Relaxed structures from a DFT study of these cases:
- an O vacancy with added H near the interface of amorphous Al2O3 on amorphous InGaZnO4
- an O vacancy near the interface of amorphous Al2O3 on amorphous InGaZnO4

They can include metastable forms and reference structures, such as a clean host or a free molecule. Learned potentials proposed many of the starting structures, and made any amorphous part.

A periodic cell (Al52Ga20HIn20O157Zn20, charge +1), relaxed in r2SCAN:
270
Lattice="11 0 0 0 11 0 0 0 25.6374" pbc="T T T"
O 7.576 9.487 0.228
O 0.282 9.922 0.244
Ga 8.305 3.754 0.319
In 2.579 3.952 0.508
Zn 6.954 0.261 0.687
Zn 3.557 0.547 0.688
O 5.708 7.19 0.66
In 9.415 9.092 1.049
Ga 5.7 5.305 1.075
O 8.978 5.325 1.107
In 3.583 7.517 1.083
O 1.397 7.727 1.143
O 5.854 3.235 1.177
In 10.958 6.145 1.173
O 3.846 5.388 1.336
O 9.093 2.658 1.611
Zn 10.996 2.898 1.647
O 3.346 9.83 1.619
O 3.099 2.203 1.662
O 0.422 0.974 1.75
Zn 1.47 9.653 1.839
O 0.944 4.472 2.186
O 5.834 0.292 2.366
O 9.648 7.546 2.531
O 8.796 10.609 2.459
Ga 5.791 2.126 2.574
O 6.402 5.557 2.864
Zn 8.459 5.812 2.962
Ga 10.369 0.309 3.086
O 4.309 7.705 3.087
Ga 2.844 2.025 3.455
Zn 8.861 2.881 3.507
O 0.401 9.733 3.495
In 4.272 9.888 3.509
O 1.053 6.705 3.709
O 7.157 2.117 3.826
O 4.597 2.696 3.902
Zn 4.982 4.707 3.957
Ga 1.339 4.867 3.985
Ga 10.744 7.98 3.958
In 7.378 10.93 4.116
O 2.924 0.382 4.234
Zn 2.878 7.11 4.244
O 9.389 4.545 4.265
In 6.05 7.328 4.27
O 1.625 3.008 4.367
O 10.108 1.468 4.492
O 6.03 9.393 4.478
O 3.209 5.185 4.591
O 7.944 6.881 4.98
Zn 1.585 10.177 5.035
O 2.941 8.825 5.104
Ga 5.745 2.447 5.486
O 6.181 4.261 5.527
O 8.765 10.072 5.47
Zn 0.133 2.958 5.661
O 10.66 8.128 5.759
O 6.612 0.919 5.936
O 0.868 4.918 5.931
In 8.309 4.982 5.963
O 5.058 6.822 6.096
In 2.809 4.08 6.425
In 9.778 0.545 6.48
O 4.179 2.381 6.609
In 8.675 8.233 6.55
Zn 0.288 6.552 6.736
O 0.843 10.756 6.742
In 3.873 8.287 6.892
Zn 2.76 0.944 7.005
O 9.745 2.63 7.042
O 1.528 2.534 7.173
O 4.153 10.399 7.232
Zn 5.683 5.378 7.296
O 9.401 6.304 7.39
O 1.743 7.704 7.607
In 6.392 10.81 7.626
O 7.043 8.797 7.735
O 7.442 4.397 7.784
Ga 0.831 9.321 7.925
O 8.453 0.411 8.141
O 4.044 4.52 8.119
In 8.078 2.535 8.537
Ga 4.429 2.651 8.566
O 10.127 9.061 8.615
O 6.083 1.825 8.685
In 0.225 3.027 8.764
Zn 8.524 5.502 9.017
O 4.176 8.326 9.009
O 3.322 1.131 9.077
Ga 3.892 10.237 9.113
O 5.954 6.122 9.191
O 1.984 9.753 9.405
O 10.966 1.104 9.53
Zn 2.253 7.595 9.556
In 6.293 8.146 9.577
O 9.438 3.799 9.664
O 5.714 10.327 9.739
O 1.668 3.888 9.991
In 9.373 10.925 9.992
Zn 1.668 0.542 10.115
Ga 4.647 5.208 10.088
Ga 9.971 7.901 10.099
O 8.303 7.068 10.21
O 0.476 6.914 10.329
O 4.516 3.362 10.388
Zn 6.122 1.122 10.596
O 8.059 1.477 10.597
O 3.238 6.382 10.69
Ga 2.861 3.038 11.202
O 9.757 9.354 11.278
In 1.072 5.283 11.517
O 2.183 1.424 11.716
In 9.18 2.82 11.743
O 5.514 5.76 11.913
Ga 4.362 7.208 11.932
Zn 7.572 6.248 11.953
O 5.639 8.521 12.025
O 5.203 1.113 12.262
O 10.928 3.7 12.294
O 8.128 4.51 12.405
O 2.825 4.32 12.508
Zn 4.609 10.298 12.613
O 10.125 1.065 12.738
Ga 0.925 1.329 13.05
O 8.22 7.799 13.14
Ga 9.794 8.943 13.074
Ga 2.319 9.403 13.191
Zn 4.45 4.666 13.367
H 2.713 6.399 13.387
O 3.273 7.196 13.427
O 0.585 8.355 13.38
O 0.667 5.676 13.605
Ga 5.987 1.903 13.697
O 7.83 2.147 13.772
Ga 6.63 8.483 13.759
O 5.909 3.722 14.024
O 1.434 10.842 14.006
Al 7.758 4.039 14.063
Al 0.086 4.063 14.089
O 6.195 10.22 14.101
O 1.034 2.588 14.322
Al 0.647 7.067 14.617
O 9.449 9.918 14.567
In 9.34 1.036 14.787
O 9.444 3.869 14.839
O 7.427 5.585 15.011
O 3.062 9.187 15.03
O 5.689 7.629 15.219
O 4.127 5.694 15.321
O 5.337 1.433 15.41
Al 3.663 7.522 15.397
O 10.18 7.246 15.542
O 1.987 6.784 15.685
Al 1.941 10.419 15.695
Al 6.195 10.919 15.725
O 3.086 3.406 15.841
Al 5.813 5.7 15.845
Al 8.632 6.476 16.015
Al 9.798 8.978 16.038
Al 1.416 2.529 16.075
O 0.675 4.297 16.062
Al 2.457 5.055 16.081
O 7.852 0.273 16.246
O 2.248 1.002 16.324
O 8.174 8.229 16.35
O 10.537 1.89 16.424
Al 4.606 2.755 16.422
O 0.432 9.652 16.387
Al 9.813 3.582 16.657
O 5.747 4.104 16.776
O 5.511 9.738 16.821
Al 6.513 8.222 16.955
O 8.075 2.798 17.221
O 8.909 5.151 17.181
O 3.934 7.667 17.305
O 6.62 6.405 17.371
Al 7.281 4.307 17.628
O 2.705 10.139 17.658
Al 7.909 1.148 17.785
O 4.292 1.941 17.942
O 2.511 5.229 17.851
Al 4.175 9.311 17.881
O 1.529 2.597 18.061
Al 0.953 9.583 18.103
Al 2.626 1.064 18.152
Al 2.721 6.878 18.37
O 10.307 3.518 18.488
O 6.486 0.536 18.646
Al 1.153 4.319 18.649
O 1.362 7.949 18.575
O 10.179 9.102 18.604
Al 10.891 1.805 18.675
O 6.755 8.508 18.728
O 0.88 0.218 18.836
O 9.333 0.826 18.769
O 0.109 5.753 18.895
Al 9.452 5.047 19.229
Al 7.2 6.787 19.155
O 7.468 4.736 19.332
O 8.935 6.83 19.346
Al 10.682 7.441 19.3
Al 5.117 1.514 19.482
O 4.547 9.342 19.647
Al 9.473 10.318 19.684
Al 6.382 9.972 19.808
O 3.332 0.877 19.89
O 3.46 6.744 19.967
O 1.879 4.256 20.352
O 5.948 6.387 20.355
O 0.453 1.93 20.46
O 5.991 2.801 20.463
O 7.987 10.2 20.534
Al 0.981 0.209 20.734
Al 6.153 4.622 20.797
Al 4.85 7.763 20.765
O 5.562 0.352 20.885
O 2.061 9.759 20.857
O 9.778 4.703 20.954
O 0.106 7.475 21.023
Al 3.755 10.469 20.968
Al 2.953 5.479 21.081
O 10.445 10.391 21.104
Al 1.307 3.01 21.491
O 6.208 8.779 21.467
O 4.382 4.575 21.645
Al 6.6 1.658 21.831
Al 0.063 5.782 21.833
Al 1.662 8.179 21.789
O 3.618 8.261 22.02
O 1.833 6.29 22.177
Al 7.591 9.621 22.157
O 8.267 2.344 22.261
O 7.19 4.86 22.306
Al 8.871 4.197 22.401
O 1.009 0.483 22.547
O 2.701 2.464 22.507
O 0.453 3.991 22.652
O 3.871 10.94 22.774
Al 4.149 3.377 22.93
Al 10.613 10.254 22.89
O 6.983 0.107 23.021
O 9.065 9.085 23.005
O 5.614 2.403 23.138
O 9.786 5.94 23.103
Al 2.477 0.866 23.323
O 0.771 8.869 23.287
O 5.029 6.445 23.604
Al 4.15 7.915 23.646
Al 6.585 5.766 23.714
Al 9.284 7.467 23.772
Al 5.35 10.835 23.761
Al 8.712 1.731 23.882
O 10.006 0.541 24.201
O 9.322 3.546 24.214
O 7.584 7.172 24.201
Al 0.107 3.948 24.344
O 5.364 9.129 24.262
O 4.064 3.484 24.698
O 2.835 8.056 24.779
O 2.155 0.543 24.982
Al 5.72 2.652 25.029
Al 1.05 8.401 25.022
O 6.702 4.613 25.101
O 5.204 0.818 25.247
O 7.509 1.96 25.191
O 1.005 5.163 25.224
O 10.275 7.667 25.237
Al 6.564 8.228 25.209
O 0.597 2.589 25.355
Al 0.449 0.755 25.513

A periodic cell (Al52Ga20HIn20O157Zn20, charge +1), relaxed in r2SCAN:
270
Lattice="11 0 0 0 11 0 0 0 25.6374" pbc="T T T"
O 7.578 9.489 0.228
O 0.286 9.925 0.25
Ga 8.303 3.757 0.323
In 2.579 3.95 0.508
Zn 6.955 0.262 0.682
Zn 3.56 0.544 0.689
O 5.71 7.19 0.658
Ga 5.7 5.305 1.079
O 8.979 5.328 1.11
In 3.584 7.516 1.078
O 1.399 7.726 1.143
In 9.417 9.092 1.052
O 5.859 3.235 1.178
In 10.96 6.147 1.18
O 3.846 5.388 1.33
O 9.091 2.659 1.613
Zn 10.992 2.899 1.65
O 3.349 9.823 1.613
O 3.102 2.202 1.659
O 0.424 0.977 1.754
Zn 1.472 9.647 1.848
O 0.945 4.47 2.189
O 5.835 0.288 2.36
O 9.648 7.547 2.536
O 8.801 10.607 2.461
Ga 5.793 2.122 2.573
O 6.4 5.554 2.869
Zn 8.459 5.811 2.966
Ga 10.375 0.306 3.089
O 4.306 7.698 3.086
Ga 2.844 2.02 3.453
Zn 8.858 2.875 3.511
O 0.403 9.729 3.504
In 4.272 9.879 3.505
O 1.044 6.7 3.713
O 7.157 2.106 3.828
O 4.598 2.687 3.9
Zn 4.983 4.698 3.967
Ga 1.337 4.86 3.988
Ga 10.737 7.978 3.972
In 7.379 10.918 4.115
O 2.92 0.369 4.215
Zn 2.872 7.105 4.241
O 9.381 4.54 4.269
In 6.047 7.32 4.275
O 1.626 2.998 4.37
O 10.107 1.461 4.497
O 6.029 9.384 4.474
O 3.207 5.18 4.589
O 7.942 6.879 4.989
Zn 1.594 10.173 5.043
O 2.944 8.815 5.111
Ga 5.744 2.429 5.486
O 6.18 4.244 5.532
O 8.759 10.049 5.471
Zn 0.135 2.946 5.673
O 10.657 8.119 5.773
O 6.608 0.897 5.934
O 0.864 4.902 5.928
In 8.296 4.979 5.965
O 5.066 6.81 6.104
In 2.808 4.067 6.422
In 9.78 0.522 6.472
O 4.17 2.357 6.597
In 8.669 8.221 6.577
Zn 0.282 6.532 6.738
O 0.843 10.738 6.753
In 3.874 8.268 6.901
Zn 2.754 0.932 7.028
O 9.756 2.6 7.059
O 1.525 2.521 7.182
O 4.143 10.386 7.241
Zn 5.679 5.371 7.319
O 9.398 6.287 7.396
O 1.748 7.671 7.609
In 6.387 10.789 7.629
O 7.443 4.383 7.789
O 7.042 8.78 7.78
Ga 0.836 9.287 7.921
O 8.459 0.385 8.134
O 4.04 4.505 8.103
In 8.086 2.516 8.526
Ga 4.438 2.651 8.546
O 10.136 9.025 8.62
O 6.088 1.813 8.655
In 0.238 3.002 8.789
Zn 8.518 5.487 9.025
O 4.168 8.306 9.017
O 3.322 1.132 9.095
Ga 3.884 10.221 9.12
O 5.965 6.108 9.215
O 1.982 9.73 9.403
O 10.96 1.104 9.615
Zn 2.268 7.54 9.557
In 6.271 8.141 9.636
O 9.441 3.78 9.675
O 5.696 10.334 9.743
O 1.697 3.837 10.012
In 9.364 10.889 9.98
Zn 1.669 0.496 10.136
Ga 9.997 7.853 10.104
Ga 4.688 5.201 10.154
O 8.322 7.037 10.228
O 0.498 6.86 10.345
O 4.566 3.348 10.371
Zn 6.115 1.132 10.575
O 8.053 1.456 10.579
O 3.243 6.335 10.717
Ga 2.929 2.969 11.181
O 9.75 9.32 11.266
In 1.176 5.244 11.56
O 2.216 1.369 11.741
In 9.161 2.809 11.723
O 5.649 8.491 11.946
O 5.509 5.744 11.954
Zn 7.56 6.237 11.953
Ga 4.323 7.172 12.021
O 5.168 1.163 12.227
O 0.025 3.487 12.306
O 8.198 4.525 12.419
O 2.826 4.208 12.525
Zn 4.554 10.358 12.556
O 10.077 1.023 12.753
Ga 0.826 1.562 12.902
Ga 9.751 8.889 13.051
O 8.194 7.803 13.152
Ga 2.44 9.25 13.217
O 3.258 7.414 13.434
O 0.587 8.375 13.359
Zn 4.357 4.723 13.459
O 0.465 5.636 13.528
Ga 5.939 1.946 13.668
O 7.786 2.149 13.727
Ga 6.574 8.497 13.696
O 5.891 3.759 14.002
Al 0.064 4.024 14.12
Al 7.74 4.034 14.052
O 6.181 10.239 14.055
H 0.392 10.439 14.096
O 1.279 10.845 14.052
O 1.026 2.553 14.372
Al 0.667 7.023 14.521
O 9.588 9.949 14.544
In 9.299 1.097 14.796
O 9.422 3.768 14.845
O 7.453 5.586 14.998
O 3.072 9.261 15.08
O 5.721 7.643 15.199
O 4.137 5.715 15.284
Al 3.637 7.53 15.289
O 5.321 1.455 15.392
O 10.206 7.246 15.488
O 1.97 6.774 15.636
Al 6.177 10.934 15.681
O 3.088 3.434 15.837
Al 5.828 5.735 15.82
Al 1.979 10.424 15.798
O 0.661 4.306 16.038
Al 8.657 6.49 15.991
Al 9.848 8.964 16.012
Al 1.426 2.541 16.102
Al 2.45 5.078 16.068
O 7.838 0.294 16.214
O 2.289 1.029 16.331
O 8.22 8.25 16.342
Al 4.609 2.78 16.418
O 0.449 9.665 16.422
O 10.546 1.884 16.477
Al 9.807 3.576 16.675
O 5.751 4.134 16.755
O 5.523 9.751 16.797
Al 6.546 8.246 16.926
O 8.07 2.805 17.224
O 8.922 5.159 17.158
O 6.644 6.427 17.349
O 3.924 7.667 17.266
Al 7.286 4.329 17.609
O 2.713 10.149 17.666
Al 7.903 1.148 17.774
O 2.497 5.243 17.837
O 4.305 1.975 17.947
Al 4.186 9.302 17.852
O 1.538 2.618 18.062
Al 0.957 9.585 18.146
Al 2.643 1.092 18.17
Al 2.736 6.888 18.357
O 10.307 3.53 18.495
O 6.485 0.538 18.638
O 1.372 7.948 18.585
O 10.199 9.109 18.642
Al 10.885 1.809 18.653
Al 1.155 4.332 18.662
O 6.764 8.524 18.707
O 0.891 0.237 18.837
O 9.327 0.824 18.761
O 0.109 5.759 18.909
Al 7.205 6.803 19.139
Al 9.451 5.054 19.238
O 7.475 4.747 19.316
O 8.938 6.839 19.344
Al 10.686 7.446 19.314
Al 5.13 1.525 19.481
O 4.548 9.345 19.628
Al 9.469 10.328 19.693
Al 6.382 9.978 19.799
O 3.344 0.891 19.888
O 3.471 6.744 19.956
O 5.956 6.396 20.34
O 1.887 4.263 20.354
O 0.453 1.945 20.453
O 6.005 2.808 20.462
O 7.982 10.206 20.534
Al 0.974 0.228 20.738
Al 6.161 4.632 20.79
Al 4.852 7.768 20.754
O 2.055 9.773 20.848
O 5.566 0.357 20.88
O 9.778 4.71 20.961
O 0.103 7.484 21.036
Al 3.757 10.473 20.959
Al 2.961 5.487 21.078
O 10.439 10.415 21.113
Al 1.309 3.018 21.492
O 6.206 8.783 21.458
O 4.391 4.582 21.639
Al 6.606 1.662 21.832
Al 0.067 5.788 21.841
Al 1.662 8.19 21.79
O 3.618 8.274 22.009
O 1.84 6.3 22.173
Al 7.588 9.623 22.155
O 8.272 2.348 22.265
O 7.193 4.868 22.303
Al 8.872 4.203 22.406
O 1.01 0.498 22.548
O 2.707 2.472 22.504
O 0.46 4 22.655
O 3.871 10.945 22.768
Al 4.155 3.385 22.927
Al 10.612 10.264 22.895
O 6.981 0.109 23.018
O 9.064 9.09 23.004
O 5.618 2.408 23.136
O 9.789 5.944 23.109
Al 2.481 0.875 23.322
O 0.775 8.882 23.289
O 5.029 6.451 23.593
Al 4.149 7.921 23.638
Al 6.583 5.77 23.713
Al 9.284 7.472 23.773
Al 5.349 10.839 23.757
Al 8.718 1.738 23.886
O 10.009 0.545 24.206
O 9.325 3.55 24.217
O 7.583 7.176 24.199
Al 0.109 3.953 24.348
O 5.364 9.132 24.258
O 4.066 3.488 24.695
O 2.835 8.058 24.773
O 2.159 0.547 24.981
Al 5.721 2.655 25.027
Al 1.051 8.406 25.023
O 6.701 4.616 25.099
O 5.204 0.822 25.243
O 7.51 1.962 25.189
O 1.006 5.167 25.229
O 10.276 7.673 25.238
Al 6.564 8.231 25.209
O 0.6 2.592 25.358
Al 0.455 0.758 25.518

A periodic cell (Al52Ga20HIn20O157Zn20, charge +1), relaxed in r2SCAN:
270
Lattice="11 0 0 0 11 0 0 0 25.6374" pbc="T T T"
O 7.57 9.482 0.227
O 0.275 9.917 0.247
Ga 8.301 3.748 0.313
In 2.576 3.945 0.507
Zn 6.938 0.252 0.675
Zn 3.545 0.54 0.678
O 5.705 7.193 0.666
In 9.408 9.085 1.048
Ga 5.696 5.304 1.069
O 8.977 5.32 1.1
In 3.578 7.513 1.081
O 1.392 7.719 1.143
O 5.846 3.228 1.173
In 10.954 6.139 1.168
O 3.843 5.383 1.334
O 9.083 2.655 1.613
Zn 10.986 2.894 1.642
O 3.333 9.832 1.625
O 0.413 0.969 1.749
O 3.088 2.193 1.663
Zn 1.457 9.64 1.844
O 0.935 4.467 2.192
O 5.829 0.282 2.364
O 9.645 7.542 2.534
O 8.793 10.596 2.469
Ga 5.785 2.116 2.566
O 6.398 5.557 2.859
Zn 8.454 5.807 2.95
Ga 10.365 0.303 3.086
O 4.296 7.706 3.09
Ga 2.842 2.017 3.457
Zn 8.852 2.877 3.507
O 0.397 9.728 3.507
In 4.259 9.887 3.513
O 1.044 6.705 3.726
O 7.148 2.104 3.826
O 4.595 2.688 3.895
Zn 4.974 4.701 3.948
Ga 1.331 4.865 3.987
Ga 10.729 7.976 3.972
In 7.371 10.918 4.118
O 2.917 0.382 4.258
O 9.378 4.543 4.26
Zn 2.87 7.112 4.258
In 6.046 7.327 4.261
O 1.632 3.005 4.38
O 10.104 1.461 4.497
O 6.013 9.393 4.491
O 3.202 5.185 4.584
O 7.94 6.892 4.98
O 2.94 8.824 5.125
Zn 1.574 10.167 5.051
Ga 5.764 2.44 5.473
O 6.18 4.258 5.509
O 8.751 10.053 5.477
Zn 0.14 2.938 5.669
O 10.657 8.127 5.777
O 0.858 4.902 5.938
O 6.645 0.923 5.957
In 8.294 4.991 5.952
O 5.071 6.824 6.095
In 2.809 4.068 6.411
In 9.77 0.526 6.472
O 4.188 2.361 6.588
In 8.662 8.225 6.572
Zn 0.28 6.54 6.741
O 0.835 10.746 6.766
In 3.899 8.291 6.902
Zn 2.791 0.936 6.982
O 9.762 2.608 7.058
O 1.536 2.516 7.199
Zn 5.676 5.38 7.298
O 4.16 10.41 7.258
O 9.387 6.3 7.392
O 1.755 7.678 7.62
In 6.406 10.81 7.649
O 7.434 4.383 7.766
O 7.054 8.802 7.791
Ga 0.846 9.289 7.931
O 4.046 4.517 8.075
O 8.486 0.41 8.165
In 8.078 2.535 8.535
Ga 4.452 2.683 8.53
O 6.086 1.829 8.679
O 10.154 9.066 8.652
In 0.205 3.07 8.756
Zn 8.468 5.525 9.019
O 4.194 8.319 9.012
O 3.347 1.165 9.113
Ga 3.904 10.225 9.139
O 6.025 6.122 9.197
O 2 9.776 9.399
Zn 2.303 7.526 9.551
O 9.417 3.821 9.657
In 6.306 8.159 9.656
O 10.943 1.234 9.757
O 5.711 10.349 9.764
Zn 1.666 0.59 9.977
O 1.647 3.932 9.985
In 9.377 10.929 10.025
Ga 10.01 7.903 10.14
Ga 4.778 5.25 10.197
O 8.344 7.07 10.245
O 4.569 3.396 10.368
O 0.519 6.914 10.358
Zn 6.099 1.151 10.604
O 8.036 1.48 10.603
O 3.305 6.362 10.709
Ga 2.892 3.172 11.116
O 9.775 9.364 11.305
In 1.094 5.32 11.608
O 2.284 1.453 11.741
In 9.202 2.822 11.71
O 5.542 5.759 11.968
Zn 7.635 6.259 11.996
Ga 4.353 7.198 12.04
O 5.734 8.47 11.958
H 3.099 1.025 12.098
O 5.075 1.139 12.241
O 0.008 3.576 12.281
O 8.171 4.503 12.409
O 2.795 4.292 12.53
Zn 4.681 10.218 12.573
O 10.078 1.028 12.747
Ga 0.847 1.3 13.079
Ga 9.835 8.968 13.109
O 8.276 7.8 13.175
Ga 2.437 9.261 13.233
O 3.275 7.404 13.442
O 0.608 8.352 13.377
Zn 4.35 4.754 13.471
O 0.44 5.649 13.591
Ga 5.908 1.934 13.669
O 7.755 2.119 13.728
Ga 6.669 8.468 13.752
O 1.522 10.825 13.917
O 5.868 3.747 13.985
Al 7.726 4.009 14.045
Al 0.05 4.005 14.095
O 6.199 10.21 14.057
O 1.031 2.544 14.34
Al 0.656 7.037 14.576
O 9.473 9.939 14.604
In 9.27 1.06 14.805
O 9.411 3.739 14.832
O 7.453 5.567 14.998
O 3.092 9.24 15.105
O 5.735 7.622 15.206
O 4.137 5.705 15.291
Al 3.638 7.523 15.302
O 5.29 1.431 15.381
O 10.212 7.258 15.557
Al 1.931 10.449 15.648
O 1.978 6.763 15.659
Al 6.161 10.919 15.686
O 3.079 3.417 15.824
Al 5.828 5.718 15.824
O 0.655 4.281 16.034
Al 8.657 6.484 15.996
Al 1.411 2.526 16.094
Al 2.442 5.06 16.068
Al 9.83 8.977 16.07
O 7.804 0.299 16.232
O 2.253 1.004 16.32
O 8.191 8.229 16.35
Al 4.596 2.762 16.415
O 0.462 9.677 16.376
O 10.534 1.871 16.46
Al 9.796 3.56 16.665
O 5.746 4.11 16.746
O 5.522 9.735 16.802
Al 6.526 8.221 16.939
O 8.061 2.801 17.232
O 8.917 5.146 17.156
O 3.935 7.656 17.276
O 6.63 6.396 17.362
Al 7.275 4.326 17.61
O 2.726 10.166 17.711
Al 7.883 1.148 17.785
O 2.499 5.225 17.837
O 4.291 1.953 17.938
Al 4.178 9.298 17.852
O 1.531 2.597 18.056
Al 0.982 9.59 18.089
Al 2.632 1.057 18.153
Al 2.728 6.877 18.346
O 10.304 3.517 18.488
O 6.468 0.532 18.648
Al 10.878 1.795 18.649
O 1.365 7.948 18.556
O 10.179 9.099 18.558
Al 1.151 4.314 18.653
O 6.753 8.504 18.716
O 0.865 0.217 18.832
O 9.314 0.817 18.757
O 0.11 5.748 18.893
Al 7.201 6.787 19.146
Al 9.451 5.047 19.221
O 7.468 4.742 19.32
O 8.938 6.832 19.329
Al 10.687 7.441 19.277
Al 5.11 1.519 19.48
O 4.549 9.339 19.635
Al 9.471 10.305 19.661
Al 6.375 9.969 19.797
O 3.33 0.894 19.895
O 3.457 6.738 19.95
O 1.879 4.249 20.349
O 5.948 6.388 20.348
O 0.442 1.929 20.449
O 5.989 2.804 20.46
O 7.985 10.185 20.518
Al 0.97 0.209 20.722
Al 4.844 7.764 20.749
Al 6.152 4.625 20.79
O 5.56 0.353 20.885
O 9.77 4.707 20.948
O 2.06 9.762 20.851
O 0.103 7.481 21.006
Al 3.752 10.474 20.952
Al 2.949 5.479 21.071
O 10.44 10.377 21.087
Al 1.297 3.004 21.484
O 6.2 8.777 21.465
O 4.379 4.578 21.644
Al 6.596 1.659 21.825
Al 0.054 5.787 21.819
Al 1.659 8.178 21.777
O 3.611 8.245 22.012
Al 7.588 9.618 22.144
O 1.823 6.287 22.165
O 8.263 2.343 22.257
O 7.188 4.858 22.303
Al 8.871 4.194 22.396
O 0.996 0.481 22.537
O 2.692 2.461 22.506
O 0.44 3.983 22.645
O 3.862 10.933 22.766
Al 4.141 3.375 22.925
Al 10.606 10.247 22.876
O 6.983 0.105 23.016
O 9.059 9.082 22.998
O 5.608 2.4 23.134
O 9.784 5.941 23.097
Al 2.467 0.859 23.312
O 0.766 8.865 23.281
O 5.026 6.442 23.619
Al 4.144 7.912 23.64
Al 6.582 5.762 23.711
Al 5.345 10.832 23.748
Al 9.28 7.465 23.767
Al 8.704 1.723 23.876
O 9.999 0.534 24.197
O 9.316 3.542 24.213
O 7.581 7.167 24.201
Al 0.103 3.941 24.339
O 5.358 9.127 24.257
O 4.058 3.479 24.695
O 2.83 8.057 24.778
O 2.145 0.536 24.973
Al 5.713 2.647 25.023
Al 1.045 8.399 25.017
O 6.698 4.611 25.1
O 5.196 0.812 25.24
O 7.502 1.955 25.186
O 1.002 5.153 25.224
O 10.27 7.664 25.235
Al 6.556 8.223 25.204
O 0.589 2.583 25.355
Al 0.44 0.749 25.508
